Relaxed structures: amorphous Hf54Si39Al7 oxynitride with 50% N

A learned potential made each cell by melting and quenching, and DFT then relaxed it at 0 K.

A cell of the glass, with its volume free (Al3Hf21N31O30Si15), relaxed in r2SCAN+rVV10:
100
Lattice="10.5852 0 0 0 10.5852 0 0 0 10.5852" pbc="T T T"
O 10.068 7.655 0.033
Si 2.32 0.011 0.144
O 7.454 5.105 0.168
O 2.831 9.027 0.152
N 9.365 3.252 0.292
Hf 9.476 5.574 0.292
N 5.734 1.723 0.619
Hf 0.124 1.8 0.768
Si 2.143 5.061 0.791
Si 6.011 5.468 0.838
O 5.665 7.094 0.923
Hf 7.395 3.093 1.108
N 2.398 1.349 1.197
Hf 9.283 9.233 1.207
N 0.622 5.461 1.309
N 6.959 9.838 1.42
O 9.568 0.661 1.984
N 5.942 4.323 2.045
N 8.271 7.427 1.989
Al 6.624 8.161 2.02
N 2.973 4.44 2.16
Hf 5.712 0.576 2.397
O 8.967 4.839 2.413
O 3.544 7.143 2.432
O 0.415 2.704 2.604
O 4.137 9.902 2.655
N 0.229 9.138 2.806
O 7.26 2.017 2.91
Hf 2.547 2.413 2.954
Hf 0.363 4.733 3.203
Si 3.305 5.72 3.25
Si 8.532 6.28 3.168
Si 4.033 8.418 3.316
N 4.416 2.056 3.64
Hf 0.004 0.288 3.722
N 5.713 8.033 3.691
Al 5.393 3.701 3.79
O 1.828 6.081 3.883
O 9.967 6.598 3.925
O 1.941 0.74 4.033
N 4.564 5.382 4.34
N 7.342 5.783 4.265
Hf 0.916 7.933 4.328
Si 7.164 1.601 4.525
O 1.778 3.568 4.524
N 6.248 0.177 4.566
Si 5.853 6.514 4.574
N 2.982 8.607 4.634
Hf 3.787 0.302 4.908
O 8.812 1.373 4.907
N 6.574 2.999 5.332
N 10.061 4.467 5.45
Al 6.382 9.057 5.439
O 10.445 9.508 5.391
Si 0.82 3.521 5.795
Hf 8.017 4.6 5.859
O 0.375 1.916 6.143
N 5.816 7.221 6.139
O 8 8.96 6.197
O 1.37 7.085 6.288
O 4.752 9.466 6.282
Si 9.338 1.726 6.459
Hf 3.514 7.604 6.482
N 3.094 0.999 6.674
Si 9.468 9.397 6.729
N 8.49 6.391 6.97
Hf 10.406 5.899 7.118
N 1.494 3.992 7.247
O 9.089 0.354 7.251
N 8.558 2.93 7.279
Si 6.844 6.618 7.424
N 6.469 4.862 7.539
Hf 6.39 2.661 7.576
Hf 1.909 2.028 7.975
N 3.979 6.112 7.978
Hf 4.216 10.397 8.031
O 6.019 0.75 8.062
N 10.494 9.169 8.118
O 3.13 8.563 8.224
Si 5.046 4.857 8.438
N 4.448 3.247 8.475
Hf 2.339 5.11 8.684
O 0.877 6.443 8.751
O 6.322 7.309 8.79
O 9.682 4.678 8.903
N 10.528 1.75 8.977
Si 10.08 0.007 9.096
Si 9.173 3.044 9.082
N 3.034 0.906 9.395
O 7.514 2.51 9.439
Hf 4.5 7.547 9.749
Hf 1.124 8.245 9.65
O 5.217 9.467 9.656
Hf 6.75 0.192 10.048
N 8.684 10.335 9.994
O 5.031 5.211 10.098
N 2.217 3.776 10.212
Hf 3.901 2.511 10.44
O 2.724 6.408 10.483
N 0.637 10.263 10.453

A cell of the glass, with its volume free (Al3Hf21N31O32Si16), relaxed in r2SCAN+rVV10:
103
Lattice="10.8221 0 0 0 10.8221 0 0 0 10.8221" pbc="T T T"
O 3.622 6.766 0.056
Hf 5.467 5.669 0.162
O 3.879 2.45 0.644
O 7.32 9.847 0.701
O 10.37 3.445 0.925
Hf 8.297 7.984 0.908
O 2.186 10.626 0.89
Si 6.954 0.622 1.06
O 1.329 6.607 1.07
N 10.399 8.428 1.214
O 10.037 0.305 1.324
O 5.354 0.466 1.341
N 6.401 7.131 1.294
O 6.078 4.11 1.376
Hf 5.409 8.955 1.453
Si 2.9 6.583 1.588
O 3.9 5.25 1.776
O 8.932 6.365 2.119
Si 10.091 9.768 2.202
N 3.543 8.204 2.254
Hf 4.399 3.311 2.438
O 7.553 0.973 2.598
Si 10.233 3.601 2.628
Hf 7.348 5.138 2.724
Hf 2.291 9.961 2.653
Hf 10.795 6.928 2.859
N 8.611 9.296 2.933
N 8.598 3.6 3.088
N 0.252 4.934 3.213
O 0.471 9.692 3.303
O 6.072 9.613 3.384
N 2.709 0.827 3.542
N 10.794 2.193 3.523
N 2.577 3.486 3.521
N 2.213 6.535 3.489
Si 7.443 10.469 3.543
O 5.734 4.431 3.821
Si 3.51 7.579 3.862
Si 1.613 2.08 3.982
Si 1.769 4.931 4.016
O 5.225 2.071 4.136
O 4.803 6.738 4.204
Hf 8.973 2.005 4.51
N 7.408 6.329 4.695
N 10.093 7.493 4.727
Hf 8.229 8.31 4.792
O 3.5 8.921 4.83
N 8.089 0.029 5.072
Hf 3.85 1.129 5.223
Si 5.84 6.59 5.433
Hf 5.853 3.529 5.529
N 1.877 4.851 5.723
N 1.79 1.912 5.751
N 7.986 3.615 5.822
Al 8.37 5.422 6.018
N 5.923 8.135 6.177
Si 4.478 9.124 6.254
O 4.063 2.892 6.387
Si 2.439 3.375 6.352
Si 10.22 7.496 6.417
N 5.339 5.318 6.471
N 4.854 10.756 6.455
N 9.734 1.728 6.598
O 9.98 5.798 6.802
N 8.884 8.552 6.823
Si 8.432 2.663 7.177
Hf 8.649 10.614 7.206
N 0.83 7.609 7.258
O 1.032 10.361 7.335
O 7.678 6.249 7.481
N 3.367 8.782 7.472
N 7.078 1.747 7.627
Hf 1.308 5.555 7.6
Si 1.719 8.965 7.749
Hf 0.791 1.48 7.802
Al 6.964 7.977 7.79
Al 5.815 0.44 7.939
N 1.869 3.47 7.943
Si 4.843 5.625 8.084
O 3.193 6.02 8.185
O 6.952 9.846 8.151
O 8.57 3.569 8.536
O 9.774 0.334 8.913
N 5.604 6.981 8.887
Hf 8.764 5.673 9.07
O 2.469 1.194 9.214
N 4.978 4.282 9.182
O 5.091 1.469 9.257
Hf 3.88 8.043 9.338
O 1.694 8.635 9.428
O 0.069 2.602 9.542
Hf 6.7 2.968 9.457
Hf 3.256 3.106 9.5
N 0.039 5.416 9.556
N 9.025 7.516 9.879
O 7.359 4.915 10.235
Hf 0.261 7.498 10.328
Si 0.449 3.985 10.405
N 4.641 9.484 10.444
Hf 9.627 1.391 10.587
Hf 3.76 0.475 10.7
O 2.009 4.035 10.72
N 7.627 1.705 10.8

A cell of the glass, with its volume free (Al3Hf21N31O30Si15), relaxed in r2SCAN+rVV10:
100
Lattice="10.7607 0 0 0 10.7607 0 0 0 10.7607" pbc="T T T"
N 8.191 5.77 0.287
O 2.19 3.422 0.674
Si 3.155 4.725 0.679
Hf 6.156 5.429 0.668
O 10.587 7.414 0.696
Al 6.321 8.623 1.074
O 2.998 10.528 1.054
N 5.219 7.182 1.219
O 5.692 10.263 1.248
O 8.225 0.75 1.769
Hf 7.304 2.644 1.771
Hf 8.659 7.397 1.977
N 9.244 3.22 2.114
Si 0.731 7.414 2.223
N 3.353 5.221 2.274
N 2.261 8.076 2.307
O 0.816 0.514 2.356
O 6.523 4.481 2.446
N 0.57 5.742 2.644
Hf 9.902 1.297 2.824
Hf 4.052 7.118 2.823
N 7.241 8.56 2.774
Hf 2.383 10.147 2.922
N 10.256 8.363 2.968
Hf 6.996 10.555 3.038
N 6.221 1.965 3.31
Si 2.024 5.106 3.301
Hf 9.939 4.41 3.545
O 3.724 0.659 3.603
O 1.437 3.569 3.651
O 8.628 6.147 3.735
Si 4.982 1.388 4.321
O 5.198 5.92 4.333
Si 10.264 9.356 4.315
N 8.955 10.547 4.314
Hf 6.056 4.064 4.407
O 3.849 8.72 4.366
N 10.248 2.35 4.631
O 1.017 9.972 4.622
N 2.431 5.9 4.799
N 5.91 10.704 4.919
Si 1.118 2.625 5.018
N 4.654 2.735 5.296
N 7.864 4.489 5.49
Si 8.686 5.991 5.492
Si 4.822 9.509 5.461
O 2.05 1.456 5.618
N 10.379 5.77 5.63
O 9.958 8.699 5.785
Hf 7.746 8.891 5.844
Si 1.22 5.38 5.881
Hf 4.14 6.649 5.948
O 5.791 8.205 5.85
O 1.488 3.774 6.145
Hf 9.079 1.071 6.156
Al 1.408 10.683 6.241
N 7.358 2.077 6.474
N 8.29 7.105 6.752
N 4.167 10.316 6.809
Si 8.075 3.532 6.932
O 0.052 0.617 7.145
Hf 3.663 3.27 7.089
O 9.622 2.943 7.218
N 4.375 5.143 7.221
Hf 5.927 0.833 7.347
O 1.466 6.005 7.35
Hf 10.555 7.381 7.336
O 1.726 9.297 7.258
N 7.824 10.242 7.282
N 3.828 7.705 7.716
Si 3.283 9.283 7.895
N 5.152 2.521 8.234
O 7.719 4.363 8.28
N 2.254 3.33 8.725
O 9.833 5.986 8.712
Hf 10.687 1.981 8.819
Hf 4.191 6.182 8.961
O 9.637 8.602 8.98
O 1.056 7.451 9.12
Hf 0.983 5.118 9.236
O 6.122 0.089 9.339
Hf 8.028 6.954 9.305
O 6.1 6.466 9.397
Hf 8.085 10.301 9.391
N 3.369 9.897 9.474
N 9.026 1.277 9.591
Si 5.245 2.933 9.9
N 10.583 3.673 9.943
Hf 8.624 3.953 10.012
O 1.541 1.167 10.067
Si 0.111 8.28 10.086
Si 2.622 2.45 10.167
O 2.485 5.86 10.423
N 4.551 4.479 10.465
Si 2.123 10.403 10.461
Al 4.689 0.064 10.576
N 4.153 1.826 10.587
O 0.689 9.679 10.587
N 6.767 3.163 10.66
N 7.778 8.531 10.707

A cell of the glass, with its volume free (Al3Hf22N31O32Si15), relaxed in r2SCAN+rVV10:
103
Lattice="10.7162 0 0 0 10.7162 0 0 0 10.7162" pbc="T T T"
O 8.448 1.773 0.133
N 9.41 5.539 0.118
Si 9.137 3.706 0.313
O 2.218 7.302 0.328
Si 2.753 8.86 0.405
Hf 5.939 9.703 0.469
Hf 7.478 6.199 0.677
N 4.053 3.398 0.827
Hf 3.737 5.647 0.794
Hf 0.508 6.316 0.762
O 10.427 0.248 0.888
O 4.538 0.587 0.927
Hf 1.955 3.029 0.894
N 10.338 8.365 0.853
Si 5.957 3.585 1.046
O 10.52 3.245 1.18
Si 8.864 0.757 1.32
N 7.71 4.065 1.281
O 5.699 5.293 1.265
N 7.952 10.023 1.353
O 1.996 4.959 1.684
Si 9.033 8.755 1.911
N 2.66 9.508 2.107
Al 3.453 0.557 2.291
N 1.84 1.568 2.407
O 6.114 2.484 2.358
O 3.701 6.911 2.454
N 8.317 7.253 2.459
O 5.547 9.444 2.579
Hf 0.861 10.392 2.629
N 0.414 6.584 2.826
N 9.082 1.443 2.881
Hf 10.576 2.981 3.305
O 9.753 9.47 3.252
Si 9.595 6.241 3.377
Hf 6.235 0.672 3.486
Hf 7.549 3.67 3.455
N 9.38 4.564 3.499
O 3.985 4.546 3.643
Hf 2.119 5.684 3.616
Hf 3.964 8.474 3.633
N 4.274 0.854 3.915
O 6.794 5.327 4.174
N 1.491 3.858 4.295
Hf 3.427 2.72 4.428
Hf 7.472 7.988 4.436
O 5.574 7.61 4.579
O 0.779 10.702 4.613
Hf 9.372 0.392 4.746
O 9.283 6.954 4.826
N 7.403 10.057 4.77
N 7.106 2.108 4.877
Hf 5.024 5.635 5.002
N 3.184 6.776 5.001
N 10.082 2.247 5.374
O 3.014 9.203 5.472
Al 0.961 3.053 5.832
N 4.861 3.453 5.877
N 2.458 2.091 6.106
Hf 2.096 0.186 6.259
Si 6.182 2.401 6.267
Si 2.576 7.728 6.251
O 0.965 7.617 6.39
O 7.645 7.932 6.473
N 9.542 9.633 6.604
O 5.765 0.825 6.806
Hf 9.724 7.413 6.788
Hf 7.431 9.948 6.814
Hf 9.139 3.051 7.199
O 2.887 4.903 7.165
N 8.647 5.206 7.161
N 5.537 5.638 7.201
O 0.402 3.738 7.338
Si 4.394 4.323 7.321
N 6.944 3.177 7.626
Si 7.035 4.956 7.7
O 3.33 7.745 7.671
O 5.693 9.204 7.736
N 8.561 1.028 7.834
N 0.822 0.425 7.882
Si 9.914 10.662 7.912
Si 5.101 10.692 8.13
N 3.469 0.241 8.239
O 4.111 3.264 8.516
Hf 1.979 3.72 8.538
O 10.043 6.722 8.652
Hf 4.887 7.514 8.86
Si 9.133 5.375 9.015
Si 2.011 0.406 9.113
O 7.365 5.599 9.248
Al 7.439 1.913 9.268
N 9.231 3.602 9.296
O 9.696 9.806 9.308
N 6.05 0.501 9.458
O 4.302 5.855 9.671
N 2.167 1.959 9.861
Hf 4.421 1.901 10.032
O 1.529 4.748 10.102
N 1.631 9.831 10.207
O 6.195 2.942 10.253
N 4.261 8.771 10.399
O 6.656 7.863 10.507
Si 10.692 9.632 10.548
